Relaxed structures from a DFT study of P substituting for Cu at the (112)[1-10] symmetric tilt grain boundary in θ-CuAl2

They can include metastable forms and reference structures, such as a clean host or a free molecule. Learned potentials proposed many of the starting structures, and made any amorphous part.

A slab (92 Al and 46 Cu atoms), relaxed in r2SCAN with the first 26 atoms held:
138
Lattice="8.4873 4.8752 0 0 9.7504 0 0 0 36.73" pbc="T T F"
Al 4.653 9.861 16.33
Cu 5.326 12.283 16.344
Cu 1.134 2.365 16.442
Cu 1.128 7.278 16.404
Cu 5.34 7.372 16.353
Al 7.498 8.501 16.944
Al 7.402 13.268 17.236
Al 3.289 3.054 17.622
Al 3.202 7.982 17.62
Al 0.022 5.878 18.091
Al 8.321 5.877 18.073
Cu 2.542 5.522 18.235
Cu 2.274 10.495 18.33
Al 5.314 6.227 18.544
Cu 5.461 8.673 18.502
Al 5.428 11.358 18.605
Al 1.071 3.484 19.176
Al 1.094 8.432 19.334
Cu 7.394 7.242 19.864
Cu 7.496 12.094 19.878
Cu 3.29 2.313 19.969
Cu 3.291 7.186 19.957
Al 6.75 4.679 20.083
Al 3.899 9.619 20.14
Al 6.899 9.654 20.135
Al 3.986 4.658 20.159
Al 3.206 8.665 6.374
Al 3.199 11.485 6.662
Cu 3.2 6.361 6.978
Al 7.427 6.169 7.575
Al 7.445 11.042 7.57
Al 1.502 4.876 7.731
Al 4.878 4.883 7.767
Cu 1.128 7.422 7.786
Cu 5.266 7.431 7.801
Cu 1.106 2.471 7.892
Cu 5.287 12.226 7.903
Al 1.566 9.861 8.032
Al 4.808 9.868 8.065
Al 7.453 8.623 8.553
Al 7.422 13.494 8.551
Al 3.199 7.419 9.311
Al 3.2 2.446 9.379
Cu 1.117 3.751 9.998
Cu 5.281 3.755 10.019
Al 0.374 6.187 10.007
Al 6.022 6.202 10.03
Cu 1.045 8.593 10.045
Al 0.265 1.345 10.096
Cu 5.342 8.604 10.077
Al 6.132 11.105 10.114
Al 3.198 5.038 10.667
Al 3.193 9.856 10.724
Al 7.459 8.574 11.418
Al 7.417 13.448 11.422
Al 1.842 2.49 12.091
Cu 1.08 4.93 12.104
Cu 5.309 4.946 12.132
Al 1.833 7.375 12.089
Al 4.547 7.391 12.116
Cu 1.053 9.806 12.127
Al 4.552 12.261 12.115
Cu 5.332 9.826 12.169
Al 7.435 6.22 12.747
Al 7.443 11.094 12.753
Al 3.196 4.868 13.522
Al 3.191 9.743 13.519
Cu 1.063 1.264 14.19
Al 0.261 3.636 14.152
Al 6.093 3.7 14.213
Cu 1.062 6.141 14.171
Cu 5.319 6.169 14.208
Al 0.265 8.522 14.179
Al 6.091 8.583 14.238
Cu 5.316 11.034 14.237
Al 3.188 2.521 14.858
Al 3.193 7.407 14.854
Al 7.439 5.953 15.544
Al 7.452 10.956 15.562
Al 1.784 4.774 16.07
Al 1.816 9.68 16.09
Al 4.595 4.947 16.241
Al 1.143 1.103 20.706
Al 1.186 5.896 20.692
Al 5.376 7.291 21.395
Al 5.403 12.127 21.387
Cu 7.508 6.039 22.041
Al 2.463 3.542 22.135
Cu 3.275 6.017 22.135
Al 2.487 8.417 22.135
Al 8.301 8.425 22.087
Cu 7.552 10.931 22.089
Al 8.312 13.329 22.069
Cu 3.27 10.904 22.157
Al 5.395 4.734 22.74
Al 5.397 9.608 22.739
Al 1.135 1.231 23.539
Al 1.154 6.109 23.551
Cu 7.524 4.837 24.132
Al 6.741 7.264 24.149
Cu 7.526 9.707 24.149
Al 6.742 12.143 24.149
Cu 3.244 4.812 24.215
Al 4.003 7.269 24.249
Cu 3.245 9.692 24.219
Al 4.004 2.395 24.255
Al 1.146 3.571 24.907
Al 1.147 8.451 24.905
Al 5.359 4.92 25.486
Al 5.36 9.795 25.485
Al 8.351 6.107 26.232
Cu 7.502 8.462 26.218
Al 8.347 10.983 26.241
Cu 7.504 13.342 26.209
Al 2.528 6.095 26.349
Cu 3.229 3.639 26.359
Cu 3.234 8.515 26.358
Al 2.533 10.97 26.355
Al 5.308 7.293 26.99
Al 5.309 12.175 26.99
Al 1.042 3.644 27.78
Al 6.482 5.006 27.846
Al 1.042 8.52 27.776
Al 6.471 9.879 27.849
Cu 7.357 7.358 28.538
Cu 7.357 12.231 28.533
Cu 3.26 2.389 28.594
Al 3.434 4.829 28.608
Cu 3.257 7.265 28.591
Al 3.432 9.703 28.616
Al 1.007 1.219 28.952
Al 1.006 6.096 28.952
Cu 5.365 3.727 29.603
Cu 5.364 8.603 29.61
Al 5.34 6.231 29.928
Al 5.34 11.107 29.937
Al 7.642 4.583 30.188
Al 7.637 9.473 30.192

A slab (92 Al, 45 Cu and 1 P atoms), relaxed in r2SCAN with the first 26 atoms held:
138
Lattice="8.4873 4.8752 0 0 9.7504 0 0 0 36.73" pbc="T T F"
Al 4.653 9.861 16.33
Cu 5.326 12.283 16.344
Cu 1.134 2.365 16.442
Cu 1.128 7.278 16.404
Cu 5.34 7.372 16.353
Al 7.498 8.501 16.944
Al 7.402 13.268 17.236
Al 3.289 3.054 17.622
Al 3.202 7.982 17.62
Al 0.022 5.878 18.091
Al 8.321 5.877 18.073
Cu 2.542 5.522 18.235
Cu 2.274 10.495 18.33
Al 5.314 6.227 18.544
Cu 5.461 8.673 18.502
Al 5.428 11.358 18.605
Al 1.071 3.484 19.176
Al 1.094 8.432 19.334
Cu 7.394 7.242 19.864
Cu 7.496 12.094 19.878
Cu 3.29 2.313 19.969
Cu 3.291 7.186 19.957
Al 6.75 4.679 20.083
Al 3.899 9.619 20.14
Al 6.899 9.654 20.135
Al 3.986 4.658 20.159
Al 3.206 8.308 6.542
Al 3.201 3.477 6.976
Cu 3.199 6.037 7.182
Al 7.557 6.225 7.54
Al 7.323 11.096 7.536
Al 1.126 4.957 7.653
Al 5.261 4.963 7.687
Cu 1.134 7.43 7.79
Cu 5.271 7.438 7.804
Cu 1.138 2.534 7.917
Cu 5.264 12.289 7.93
Al 1.75 9.94 7.953
Al 4.642 9.943 7.976
Al 7.391 8.642 8.603
Al 7.492 13.513 8.594
Al 3.204 7.39 9.349
Al 3.204 2.395 9.469
Cu 1.094 3.785 10.002
Cu 5.313 3.791 10.023
Al 0.335 6.217 10.019
Al 6.065 6.233 10.044
Cu 1.069 8.611 10.008
Cu 5.327 8.622 10.04
Al 0.317 1.343 10.061
Al 6.085 11.104 10.079
Al 3.203 5.051 10.68
Al 3.197 9.828 10.709
Al 7.442 8.576 11.435
Al 7.439 13.449 11.436
Al 1.84 2.51 12.096
Cu 1.076 4.944 12.1
Cu 5.318 4.958 12.129
Al 1.843 7.385 12.085
Al 4.543 7.402 12.113
Cu 1.066 9.818 12.104
Cu 5.323 9.838 12.146
Al 4.558 12.281 12.119
Al 7.441 6.225 12.747
Al 7.441 11.096 12.753
Al 3.197 4.881 13.522
Al 3.192 9.726 13.518
Al 0.257 3.642 14.149
Cu 1.067 1.266 14.18
Al 6.097 3.703 14.209
Cu 1.06 6.142 14.174
Cu 5.325 6.171 14.213
Al 0.271 8.524 14.162
Al 6.087 8.586 14.227
Cu 5.315 11.035 14.23
Al 3.187 2.525 14.852
Al 3.191 7.404 14.861
Al 7.443 5.948 15.543
Al 7.452 10.951 15.558
Al 1.778 4.773 16.072
Al 1.815 9.681 16.085
Al 4.598 4.946 16.24
Al 1.143 1.098 20.705
Al 1.184 5.889 20.692
Al 5.378 7.307 21.389
Al 5.403 12.132 21.384
Cu 7.51 6.048 22.047
Al 2.463 3.555 22.127
Cu 3.281 6.029 22.126
Al 2.489 8.431 22.134
Al 8.298 8.441 22.103
Cu 3.275 10.914 22.144
Cu 7.544 10.936 22.103
Al 8.31 13.34 22.069
Al 5.394 4.742 22.748
Al 5.4 9.62 22.767
Al 1.146 1.247 23.535
Al 1.161 6.129 23.534
Cu 7.524 4.859 24.132
Al 4.029 2.418 24.22
Cu 3.26 4.845 24.199
Al 4.041 7.288 24.225
Al 6.751 7.287 24.164
Cu 3.282 9.715 24.199
Cu 7.518 9.736 24.179
Al 6.734 12.17 24.166
Al 1.143 3.605 24.883
Al 1.172 8.495 24.883
Al 5.389 4.925 25.558
Al 5.398 9.815 25.617
Al 8.304 6.1 26.241
Cu 7.497 8.528 26.246
Al 8.305 11.022 26.225
Cu 7.512 13.416 26.197
Cu 3.237 3.693 26.296
Al 2.503 6.127 26.301
Cu 3.288 8.56 26.323
Al 2.511 10.987 26.259
Al 5.348 7.259 26.911
Al 5.332 12.176 26.915
Al 1.111 8.607 27.721
Al 1.092 3.732 27.757
Al 6.584 4.932 28.134
Cu 7.463 7.295 28.321
Al 6.847 9.803 28.258
Cu 7.417 12.262 28.315
Cu 3.187 2.446 28.368
Cu 3.211 7.321 28.432
Al 3.717 4.895 28.555
Al 3.722 9.801 28.595
Al 1.122 1.241 28.922
Al 1.052 6.145 28.92
Al 5.32 7.356 29.719
Al 5.222 12.391 29.672
P 5.552 9.739 30.259
Cu 5.449 4.955 30.356
Al 7.56 6.04 30.535
Al 7.462 11.294 30.643

A slab (92 Al and 46 Cu atoms), relaxed in r2SCAN with the first 26 atoms held:
138
Lattice="8.4873 4.8752 0 0 9.7504 0 0 0 36.73" pbc="T T F"
Al 4.653 9.861 16.33
Cu 5.326 12.283 16.344
Cu 1.134 2.365 16.442
Cu 1.128 7.278 16.404
Cu 5.34 7.372 16.353
Al 7.498 8.501 16.944
Al 7.402 13.268 17.236
Al 3.289 3.054 17.622
Al 3.202 7.982 17.62
Al 0.022 5.878 18.091
Al 8.321 5.877 18.073
Cu 2.542 5.522 18.235
Cu 2.274 10.495 18.33
Al 5.314 6.227 18.544
Cu 5.461 8.673 18.502
Al 5.428 11.358 18.605
Al 1.071 3.484 19.176
Al 1.094 8.432 19.334
Cu 7.394 7.242 19.864
Cu 7.496 12.094 19.878
Cu 3.29 2.313 19.969
Cu 3.291 7.186 19.957
Al 6.75 4.679 20.083
Al 3.899 9.619 20.14
Al 6.899 9.654 20.135
Al 3.986 4.658 20.159
Al 3.207 8.309 6.544
Al 3.202 3.476 6.977
Cu 3.199 6.037 7.18
Al 7.558 6.225 7.542
Al 7.324 11.097 7.539
Al 1.129 4.957 7.659
Al 5.261 4.963 7.691
Cu 1.134 7.43 7.792
Cu 5.271 7.438 7.805
Cu 1.139 2.534 7.921
Cu 5.265 12.289 7.931
Al 1.749 9.94 7.955
Al 4.643 9.944 7.977
Al 7.392 8.643 8.604
Al 7.493 13.514 8.594
Al 3.205 7.388 9.35
Al 3.205 2.395 9.471
Cu 1.095 3.786 10.006
Cu 5.314 3.791 10.024
Al 0.334 6.218 10.022
Al 6.066 6.233 10.045
Cu 1.07 8.612 10.011
Cu 5.327 8.622 10.04
Al 0.317 1.343 10.063
Al 6.086 11.104 10.081
Al 3.203 5.052 10.682
Al 3.197 9.827 10.71
Al 7.442 8.577 11.436
Al 7.44 13.45 11.435
Al 1.84 2.511 12.097
Cu 1.076 4.944 12.103
Cu 5.319 4.958 12.13
Al 1.843 7.386 12.088
Al 4.543 7.401 12.113
Cu 1.067 9.819 12.106
Cu 5.323 9.838 12.146
Al 4.56 12.282 12.12
Al 7.441 6.225 12.747
Al 7.441 11.097 12.753
Al 3.198 4.884 13.523
Al 3.193 9.727 13.518
Cu 1.068 1.267 14.181
Al 0.257 3.644 14.151
Al 6.1 3.704 14.21
Cu 1.06 6.144 14.175
Cu 5.325 6.171 14.212
Al 0.273 8.526 14.165
Al 6.087 8.586 14.226
Cu 5.315 11.036 14.23
Al 3.188 2.526 14.853
Al 3.193 7.405 14.863
Al 7.443 5.953 15.543
Al 7.452 10.952 15.559
Al 1.776 4.775 16.073
Al 1.816 9.682 16.086
Al 4.596 4.947 16.239
Al 1.146 1.103 20.707
Al 1.188 5.895 20.692
Al 5.379 7.298 21.393
Al 5.405 12.131 21.386
Cu 7.51 6.042 22.042
Al 2.468 3.547 22.136
Cu 3.28 6.022 22.13
Al 2.489 8.422 22.136
Al 8.301 8.431 22.088
Cu 7.554 10.933 22.091
Al 8.311 13.334 22.068
Cu 3.276 10.908 22.152
Al 5.392 4.742 22.766
Al 5.397 9.614 22.77
Al 1.148 1.24 23.534
Al 1.167 6.117 23.543
Cu 7.523 4.851 24.132
Al 6.733 7.279 24.147
Al 6.734 12.155 24.146
Cu 3.272 4.821 24.206
Cu 3.275 9.701 24.212
Cu 7.525 9.72 24.15
Al 4.022 2.403 24.255
Al 4.023 7.276 24.25
Al 1.167 3.599 24.897
Al 1.172 8.479 24.892
Al 5.395 4.924 25.597
Al 5.399 9.801 25.604
Al 8.339 6.146 26.177
Cu 7.499 8.506 26.203
Al 8.335 11.02 26.184
Cu 7.504 13.384 26.185
Al 2.529 6.116 26.305
Al 2.534 10.989 26.31
Cu 3.257 3.671 26.358
Cu 3.265 8.547 26.359
Al 5.324 7.238 26.993
Al 5.322 12.121 26.994
Al 1.08 3.663 27.762
Al 1.08 8.542 27.751
Al 6.981 4.936 28.16
Al 7.01 9.81 28.193
Cu 7.397 7.373 28.376
Cu 7.399 12.257 28.36
Cu 3.252 7.29 28.547
Cu 3.254 2.414 28.552
Al 3.348 4.85 28.635
Al 3.34 9.726 28.646
Al 0.986 1.25 29.05
Al 0.99 6.133 29.054
Cu 5.262 6.047 29.488
Cu 5.267 10.921 29.486
Al 5.433 3.547 29.839
Al 5.42 8.418 29.831
Al 7.343 6.239 30.677
Al 7.349 11.188 30.679

A slab (92 Al, 45 Cu and 1 P atoms), relaxed in r2SCAN with the first 26 atoms held:
138
Lattice="8.4873 4.8752 0 0 9.7504 0 0 0 36.73" pbc="T T F"
Al 4.653 9.861 16.33
Cu 5.326 12.283 16.344
Cu 1.134 2.365 16.442
Cu 1.128 7.278 16.404
Cu 5.34 7.372 16.353
Al 7.498 8.501 16.944
Al 7.402 13.268 17.236
Al 3.289 3.054 17.622
Al 3.202 7.982 17.62
Al 0.022 5.878 18.091
Al 8.321 5.877 18.073
Cu 2.542 5.522 18.235
Cu 2.274 10.495 18.33
Al 5.314 6.227 18.544
Cu 5.461 8.673 18.502
Al 5.428 11.358 18.605
Al 1.071 3.484 19.176
Al 1.094 8.432 19.334
Cu 7.394 7.242 19.864
Cu 7.496 12.094 19.878
Cu 3.29 2.313 19.969
Cu 3.291 7.186 19.957
Al 6.75 4.679 20.083
Al 3.899 9.619 20.14
Al 6.899 9.654 20.135
Al 3.986 4.658 20.159
Al 3.207 8.315 6.543
Al 3.201 3.48 6.973
Cu 3.199 6.042 7.176
Al 7.557 6.23 7.545
Al 7.324 11.101 7.537
Al 1.13 4.962 7.659
Al 5.259 4.968 7.691
Cu 1.134 7.435 7.79
Cu 5.271 7.442 7.805
Cu 1.139 2.539 7.919
Cu 5.265 12.294 7.931
Al 1.752 9.945 7.955
Al 4.644 9.949 7.974
Al 7.391 8.649 8.604
Al 7.492 13.517 8.594
Al 3.204 7.392 9.348
Al 3.206 2.4 9.468
Cu 1.095 3.789 10.004
Cu 5.313 3.795 10.025
Al 0.335 6.221 10.021
Al 6.065 6.238 10.046
Cu 1.07 8.615 10.008
Cu 5.326 8.626 10.04
Al 0.317 1.347 10.062
Al 6.086 11.108 10.08
Al 3.202 5.057 10.682
Al 3.196 9.833 10.709
Al 7.441 8.579 11.435
Al 7.44 13.453 11.435
Al 1.839 2.514 12.095
Cu 1.075 4.946 12.101
Cu 5.319 4.961 12.132
Al 1.843 7.389 12.088
Al 4.543 7.403 12.114
Cu 1.067 9.822 12.104
Cu 5.323 9.841 12.146
Al 4.559 12.284 12.12
Al 7.441 6.227 12.747
Al 7.441 11.1 12.751
Al 3.196 4.885 13.523
Al 3.192 9.726 13.518
Al 0.256 3.645 14.149
Cu 1.068 1.268 14.181
Al 6.102 3.705 14.21
Cu 1.058 6.144 14.174
Cu 5.326 6.171 14.215
Al 0.273 8.527 14.161
Al 6.085 8.586 14.226
Cu 5.315 11.037 14.23
Al 3.188 2.527 14.854
Al 3.192 7.405 14.86
Al 7.444 5.951 15.542
Al 7.452 10.949 15.56
Al 1.778 4.774 16.07
Al 1.816 9.68 16.085
Al 4.598 4.947 16.242
Al 1.146 1.101 20.712
Al 1.191 5.9 20.692
Al 5.373 7.288 21.389
Al 5.404 12.133 21.391
Al 2.478 3.541 22.143
Cu 3.28 6.011 22.136
Cu 7.506 6.042 22.051
Al 2.504 8.414 22.144
Al 8.312 8.426 22.085
Cu 7.554 10.932 22.089
Al 8.321 13.331 22.064
Cu 3.28 10.897 22.155
Al 5.404 9.608 22.738
Al 5.397 4.747 22.773
Al 1.154 1.239 23.524
Al 1.172 6.1 23.541
Cu 7.532 4.836 24.136
Cu 7.548 9.701 24.139
Al 4.019 2.395 24.243
Cu 3.285 4.818 24.23
Al 6.741 7.275 24.172
Cu 3.26 9.693 24.239
Al 6.754 12.141 24.154
Al 4.021 7.257 24.252
Al 1.169 8.435 24.846
Al 1.186 3.592 24.901
Al 5.394 9.756 25.479
Al 5.412 4.921 25.603
Al 8.374 6.136 26.165
Cu 7.572 8.5 26.237
Al 8.392 10.986 26.213
Cu 7.489 13.367 26.21
Al 2.544 10.949 26.343
Cu 3.275 3.668 26.372
Al 2.596 6.1 26.401
Cu 3.321 8.484 26.389
Al 5.341 12.139 26.89
Al 5.447 7.219 26.997
Al 1.142 8.463 27.57
Al 1.093 3.796 27.853
Al 6.447 9.881 27.861
Al 7.036 4.958 28.165
Cu 7.481 12.14 28.399
Cu 3.247 2.394 28.492
Cu 7.447 7.474 28.566
Al 3.597 9.746 28.635
Al 3.561 4.791 28.666
Cu 3.462 7.271 28.69
Al 1.065 1.226 28.836
Al 1.203 6.224 29.224
Cu 5.48 8.692 29.733
Al 5.358 11.585 29.736
Al 5.509 6.277 29.89
Al 0.507 8.669 30.215
Al 7.607 9.829 30.214
P 6.535 3.985 30.318
